Relaxed crystal structures

SrYCuS3 (Pnma), relaxed in HSE06:
{"group": "Pnma", "cell": {"a": 10.258, "b": 3.94, "c": 13.011}, "sites": [["Sr", "4c", 0.7761, 0.25, 0.0007], ["Y", "4c", 0.0182, 0.25, 0.7417], ["Cu", "4c", 0.2328, 0.25, 0.2249], ["S", "4c", 0.048, 0.25, 0.1194], ["S", "4c", 0.4076, 0.25, 0.1106], ["S", "4c", 0.2642, 0.25, 0.828]]}

CuCd2InS4 (I-4), relaxed in HSE06:
{"group": "I-4", "cell": {"a": 5.736, "c": 11.4}, "sites": [["Cu", "2a", 0, 0, 0], ["Cd", "2b", 0, 0, 0.5], ["Cd", "2c", 0, 0.5, 0.25], ["In", "2d", 0, 0.5, 0.75], ["S", "8g", 0.2299, 0.2409, 0.8798]]}

CuBe2GaS4 (I-42m), relaxed in HSE06:
{"group": "I-42m", "cell": {"a": 5.079, "c": 10.236}, "sites": [["Cu", "2a", 0, 0, 0], ["Be", "4d", 0, 0.5, 0.25], ["Ga", "2b", 0, 0, 0.5], ["S", "8i", 0.251, 0.251, 0.1374]]}

CuBe2GaS4 (I-4), relaxed in HSE06:
{"group": "I-4", "cell": {"a": 5.098, "c": 10.098}, "sites": [["Cu", "2a", 0, 0, 0], ["Be", "2b", 0, 0, 0.5], ["Be", "2c", 0, 0.5, 0.25], ["Ga", "2d", 0, 0.5, 0.75], ["S", "8g", 0.2804, 0.2516, 0.8755]]}

CuRhSnS4 (P4122), relaxed in HSE06:
{"group": "P4_122", "cell": {"a": 7.176, "c": 10.158}, "sites": [["Sn", "4a", 0, 0.2586, 0], ["Rh", "4b", 0.5, 0.2563, 0], ["Cu", "4c", 0.2576, 0.2576, 0.375], ["S", "8d", 0.979, 0.2656, 0.2518], ["S", "8d", 0.5126, 0.2669, 0.2335]]}

Ba2Cu2HfS5 (C2/m), relaxed in HSE06:
{"group": "C2/m", "cell": {"a": 13.639, "b": 3.957, "c": 9.277, "beta": 116.36}, "sites": [["Ba", "4i", 0.177, 0, 0.7035], ["Cu", "4i", 0.4465, 0, 0.705], ["Hf", "2a", 0, 0, 0], ["S", "2d", 0, 0.5, 0.5], ["S", "4i", 0.1435, 0, 0.2926], ["S", "4i", 0.392, 0, 0.0523]]}
